Relaxed surfaces of Ba2NbBiO6 (R-3)

Miller indices refer to the conventional cell with roughly a = 6.1 Å, c = 14.8 Å. A slab's termination, or an adsorbate's site, needn't be the most stable one. Unless it was free, the lattice is the bulk crystal's, which may come from another functional.

A (0001) slab (12 Ba, 6 Bi, 6 Nb and 36 O atoms), relaxed in r2SCAN with the first 22 atoms held:
60
Lattice="6.0953 0 0 0 10.5574 0 0 0 30.5102" pbc="T T F"
Bi 0 3.519 12.803
Bi 3.048 8.798 12.803
Ba 3.048 1.76 14.012
Ba 0 7.038 14.012
O 0.327 1.603 14.108
O 4.272 4.194 14.108
O 1.496 4.761 14.108
O 3.375 6.881 14.108
O 1.224 9.473 14.108
O 4.544 10.04 14.108
Nb 0 0 15.255
Nb 3.048 5.279 15.255
O 1.552 0.518 16.402
O 4.871 1.085 16.402
O 2.72 3.676 16.402
O 4.599 5.797 16.402
O 1.823 6.364 16.402
O 5.768 8.955 16.402
Ba 0 3.519 16.498
Ba 3.048 8.798 16.498
Bi 3.048 1.76 17.707
Bi 0 7.038 17.707
Bi 6.015 10.512 8.091
O 3.515 3.001 9.002
O 4.326 0.302 9.212
O 1.167 1.177 9.174
Ba 6.051 3.719 9.206
O 0.324 8.785 9.183
O 4.605 6.391 9.293
O 1.327 6.022 9.373
Ba 3.023 8.483 9.351
Nb 3.055 1.769 10.283
Nb 6.079 6.962 10.282
O 1.804 2.865 11.304
O 2.683 0.07 11.36
O 4.541 2.243 11.434
Ba 3.03 5.338 11.434
O 5.804 5.408 11.538
O 1.518 7.657 11.548
O 4.796 8.094 11.467
Ba 6.093 10.466 11.629
Ba 0.002 0.092 18.881
O 1.3 2.463 19.043
O 4.578 2.901 18.962
O 0.291 5.149 18.973
Ba 3.066 5.22 19.077
O 1.555 8.315 19.076
O 3.412 10.487 19.15
O 4.292 7.693 19.206
Nb 0.016 3.595 20.228
Nb 3.04 8.788 20.227
O 4.768 4.535 21.138
Ba 3.072 2.075 21.159
O 1.49 4.167 21.217
O 5.771 1.772 21.327
Ba 0.045 6.839 21.304
O 4.928 9.38 21.336
O 1.769 10.255 21.299
O 2.581 7.556 21.508
Bi 0.081 0.046 22.419

A (10-11) slab (12 Ba, 6 Bi, 6 Nb and 36 O atoms), relaxed in r2SCAN with the first 22 atoms held:
60
Lattice="6.0953 0 0 0 10.4191 0 0 0 30.7055" pbc="T T F"
Bi 3.048 5.14 12.869
Bi 0 10.349 12.869
O 1.823 0.931 13.944
O 4.871 6.14 13.944
Ba 0 3.408 14.116
Ba 3.048 8.618 14.116
O 3.375 3.265 14.232
O 0.327 8.474 14.232
O 4.599 0.739 14.478
O 1.552 5.949 14.478
Nb 3.048 1.644 15.353
Nb 0 6.853 15.353
O 1.496 2.548 16.228
O 4.544 7.758 16.228
O 2.72 0.023 16.474
O 5.768 5.232 16.474
Ba 3.048 5.089 16.589
Ba 0 10.298 16.589
O 4.272 2.357 16.761
O 1.224 7.566 16.761
Bi 0 3.357 17.837
Bi 3.048 8.567 17.837
Bi 5.995 6.834 8.094
O 1.219 8.053 9.075
Ba 6.064 0.168 9.194
O 0.313 5.158 9.248
O 3.521 9.948 9.152
O 4.659 2.741 9.261
O 4.358 7.253 9.272
Ba 3 4.84 9.382
O 1.374 2.459 9.465
Nb 6.05 3.343 10.341
Nb 3.011 8.631 10.336
O 2.629 6.901 11.335
O 1.641 9.655 11.269
Ba 3.006 1.693 11.441
O 4.664 4.425 11.42
O 5.765 1.783 11.572
Ba 6.072 6.801 11.63
O 4.377 9.092 11.628
O 1.391 4.062 11.704
O 1.657 4.434 19.001
Ba 3.071 1.696 19.076
O 3.378 6.714 19.133
O 4.766 9.824 19.078
O 4.479 4.072 19.286
Ba 0.042 6.804 19.264
O 0.418 1.596 19.37
O 1.406 9.261 19.436
Nb 3.093 5.154 20.365
Nb 0.037 10.285 20.369
O 1.674 6.038 21.241
Ba 0.048 3.657 21.324
O 4.785 1.243 21.434
O 4.484 5.756 21.444
O 2.735 3.339 21.457
Ba 3.079 8.329 21.512
O 1.829 0.444 21.631
O 5.622 8.968 21.554
Bi 3.148 1.663 22.612
